Relaxed point defects in Ta3Ni4Mo2 (I4/mmm)

Each is one defect in a periodic cell, named by the atoms that it adds and removes. Nearby atoms may have rearranged, and its site needn't be the most stable one. Unless it was free, the lattice is the bulk crystal's, which may come from another functional.

One Ta vacancy (Mo18Ni36Ta26), relaxed in r2SCAN:
80
Lattice="9.4677 0 0 -4.7339 -4.7339 12.7322 0 -18.9355 25.4644" pbc="T T T"
Ta 1.58 -1.58 3.899
Ta 4.734 -1.579 3.908
Ta 7.887 -1.58 3.899
Mo 0 -3.153 5.616
Mo 3.154 -3.154 5.61
Mo 6.313 -3.154 5.61
Mo 1.565 -4.734 7.127
Mo 4.734 -4.734 7.128
Mo 7.903 -4.734 7.127
Ta 0 -6.359 8.821
Ta 3.138 -6.33 8.831
Ta 6.33 -6.33 8.831
Ni -1.555 -4.734 10.095
Ni 1.555 -4.734 10.095
Ni 4.734 -4.734 10.09
Ni 0 -6.315 11.427
Ni 3.157 -6.31 11.422
Ni 6.31 -6.31 11.422
Ta 1.57 -7.898 12.711
Ta 4.734 -7.892 12.723
Ta 7.898 -7.898 12.711
Ta -1.576 -4.734 12.723
Ta 1.576 -4.734 12.723
Ta 4.734 -4.734 12.726
Ni 0 -9.468 14.038
Ni 3.152 -9.468 14.025
Ni 6.316 -9.468 14.025
Ni -3.15 -6.318 14.025
Ni 0 -6.316 14.025
Ni 3.15 -6.318 14.025
Ni 1.576 -11.043 15.357
Ni 4.734 -11.046 15.354
Ni 7.892 -11.043 15.357
Ni -1.576 -7.892 15.357
Ni 1.576 -7.892 15.357
Ni 4.734 -7.889 15.354
Ta 0 -9.468 16.65
Ta 3.154 -9.468 16.641
Ta 6.313 -9.468 16.641
Mo -1.579 -11.047 18.342
Mo 1.579 -11.047 18.342
Mo 4.734 -11.049 18.348
Mo 3.167 -12.635 19.84
Mo 6.3 -12.635 19.84
Mo 0 -12.636 19.859
Ta -1.625 -14.202 21.553
Ta 1.625 -14.202 21.553
Ni 0 -15.756 22.827
Ni 3.154 -15.781 22.809
Ni 6.313 -15.781 22.809
Ni -3.154 -12.622 22.809
Ni 0 -12.647 22.827
Ni 3.154 -12.622 22.809
Ni 1.577 -17.359 24.154
Ni 4.734 -17.354 24.159
Ni 7.891 -17.359 24.154
Ni -1.582 -14.202 24.159
Ni 1.582 -14.202 24.159
Ni 4.734 -14.202 24.185
Ta 3.164 -15.771 25.443
Ta 6.304 -15.771 25.443
Ta 0 -15.777 25.455
Ni -1.584 -17.352 26.757
Ni 1.584 -17.352 26.757
Ni 4.734 -17.353 26.758
Ni 0 -18.935 28.081
Ni 3.155 -18.935 28.086
Ni 6.312 -18.935 28.086
Ta -1.58 -17.355 29.364
Ta 1.58 -17.355 29.364
Ta 4.734 -17.356 29.373
Mo -3.153 -18.935 31.08
Mo 0 -18.935 31.07
Mo 3.153 -18.935 31.08
Mo -1.566 -20.502 32.572
Mo 1.566 -20.502 32.572
Mo 4.734 -20.501 32.591
Ta -3.138 -22.074 34.295
Ta 3.138 -22.074 34.295
Ta 0 -22.044 34.285

One Mo vacancy (Mo17Ni36Ta27, net moment 1.4 μB), relaxed in r2SCAN:
80
Lattice="9.4677 0 0 -4.7339 -4.7339 12.7322 0 -18.9355 25.4644" pbc="T T T"
Ta 3.153 0 0.002
Ta 6.315 0 0.002
Ta 4.734 -1.577 3.903
Ta 1.542 -1.542 3.887
Ta 7.926 -1.542 3.887
Mo 0 -3.129 5.601
Mo 3.145 -3.145 5.586
Mo 6.323 -3.145 5.586
Mo 1.58 -4.734 7.106
Mo 4.734 -4.734 7.12
Mo 7.889 -4.734 7.106
Ta 0 -6.317 8.819
Ta 3.159 -6.309 8.83
Ta 6.309 -6.309 8.83
Ni -1.572 -4.734 10.099
Ni 1.573 -4.734 10.099
Ni 4.734 -4.734 10.13
Ni 0 -6.32 11.431
Ni 3.16 -6.308 11.434
Ni 6.308 -6.308 11.434
Ta -1.58 -7.887 12.735
Ta 1.581 -7.887 12.735
Ta 4.734 -7.887 12.735
Ni 0 -9.468 14.03
Ni 3.164 -9.468 14.036
Ni 6.305 -9.468 14.036
Ni -3.175 -6.292 14.043
Ni 0 -6.304 14.036
Ni 3.176 -6.292 14.043
Ni 1.584 -11.052 15.357
Ni 4.734 -11.073 15.359
Ni 7.884 -11.052 15.357
Ni -1.584 -7.884 15.357
Ni 1.584 -7.884 15.357
Ni 4.734 -7.863 15.359
Ta 0 -9.468 16.637
Ta 3.157 -9.468 16.636
Ta 6.311 -9.468 16.636
Mo -1.589 -11.057 18.318
Mo 1.589 -11.057 18.318
Mo 4.734 -11.073 18.333
Mo 0 -12.622 19.838
Mo 3.156 -12.623 19.849
Mo 6.313 -12.623 19.849
Ta 4.734 -14.202 21.517
Ta -1.583 -14.202 21.551
Ta 1.583 -14.202 21.551
Ni 0 -15.774 22.831
Ni 3.157 -15.779 22.833
Ni 6.312 -15.779 22.833
Ni -3.156 -12.624 22.833
Ni 0 -12.629 22.831
Ni 3.157 -12.624 22.833
Ni 1.575 -17.361 24.166
Ni 7.894 -17.361 24.166
Ni 4.734 -17.35 24.163
Ni -1.586 -14.202 24.163
Ni 1.586 -14.202 24.163
Ni 4.734 -14.202 24.158
Ta 0 -18.935 25.488
Ta -3.153 -15.782 25.467
Ta 0 -15.782 25.467
Ta 3.154 -15.782 25.467
Ni -1.558 -17.377 26.775
Ni 1.559 -17.377 26.775
Ni 4.734 -17.365 26.768
Ni 3.129 -18.935 28.091
Ni 6.339 -18.935 28.091
Ta -1.541 -17.394 29.351
Ta 1.542 -17.394 29.351
Ta 4.734 -17.358 29.368
Ni 0 -18.935 30.966
Mo -3.129 -18.935 31.065
Mo 3.129 -18.935 31.065
Mo -1.578 -20.514 32.582
Mo 1.579 -20.514 32.582
Mo 4.734 -20.515 32.571
Ta -3.159 -22.094 34.294
Ta 0 -22.086 34.284
Ta 3.159 -22.094 34.294

One Ni vacancy (Mo18Ni35Ta27), relaxed in r2SCAN:
80
Lattice="9.4677 0 0 -4.7339 -4.7339 12.7322 0 -18.9355 25.4644" pbc="T T T"
Ta 1.579 -1.579 3.904
Ta 4.734 -1.579 3.901
Ta 7.888 -1.579 3.904
Mo 0 -3.156 5.609
Mo 3.156 -3.156 5.609
Mo 6.312 -3.156 5.609
Mo 1.578 -4.734 7.127
Mo 4.734 -4.734 7.131
Mo 7.89 -4.734 7.127
Ta 0 -6.313 8.835
Ta 3.152 -6.315 8.835
Ta 6.315 -6.315 8.835
Ni -1.577 -4.734 10.113
Ni 1.577 -4.734 10.113
Ni 4.734 -4.734 10.108
Ni 0 -6.334 11.434
Ni 3.166 -6.302 11.439
Ni 6.302 -6.302 11.439
Ta 1.558 -7.91 12.708
Ta 4.734 -7.888 12.737
Ta 7.91 -7.91 12.708
Ni 0 -9.468 13.974
Ni 3.166 -9.468 14.029
Ni 6.302 -9.468 14.029
Ni -3.127 -6.341 14.024
Ni 0 -6.302 14.029
Ni 3.127 -6.341 14.024
Ni 4.734 -11.055 15.359
Ni 1.571 -11.038 15.351
Ni 7.897 -11.038 15.351
Ni -1.571 -7.897 15.351
Ni 1.571 -7.897 15.351
Ni 4.734 -7.881 15.359
Ta 0 -9.468 16.639
Ta 3.155 -9.468 16.633
Ta 6.312 -9.468 16.633
Mo -1.578 -11.046 18.341
Mo 1.578 -11.046 18.341
Mo 4.734 -11.046 18.342
Mo 0 -12.623 19.859
Mo 3.16 -12.628 19.865
Mo 6.308 -12.628 19.865
Ta -1.579 -14.202 21.568
Ta 1.579 -14.202 21.568
Ta 4.734 -14.202 21.602
Ni 0 -15.778 22.845
Ni 3.165 -15.771 22.849
Ni 6.303 -15.771 22.849
Ni -3.165 -12.632 22.849
Ni 0 -12.625 22.845
Ni 3.165 -12.632 22.849
Ni 1.568 -17.368 24.171
Ni 7.9 -17.368 24.171
Ni 4.734 -17.335 24.166
Ni -1.6 -14.202 24.166
Ni 1.6 -14.202 24.166
Ta 3.176 -15.76 25.44
Ta 6.292 -15.76 25.44
Ta 0 -18.935 25.478
Ta 3.154 -18.935 25.469
Ta 6.314 -18.935 25.469
Ta 0 -15.781 25.469
Ni 4.734 -17.367 26.761
Ni -1.607 -17.328 26.756
Ni 1.607 -17.328 26.756
Ni 0 -18.935 28.077
Ni 3.147 -18.935 28.091
Ni 6.321 -18.935 28.091
Ta -1.579 -17.356 29.368
Ta 1.579 -17.356 29.368
Ta 4.734 -17.357 29.366
Mo -3.156 -18.935 31.074
Mo 0 -18.935 31.079
Mo 3.156 -18.935 31.074
Mo -1.574 -20.51 32.597
Mo 1.574 -20.51 32.597
Mo 4.734 -20.514 32.591
Ta -3.152 -22.088 34.299
Ta 0 -22.09 34.3
Ta 3.152 -22.088 34.299
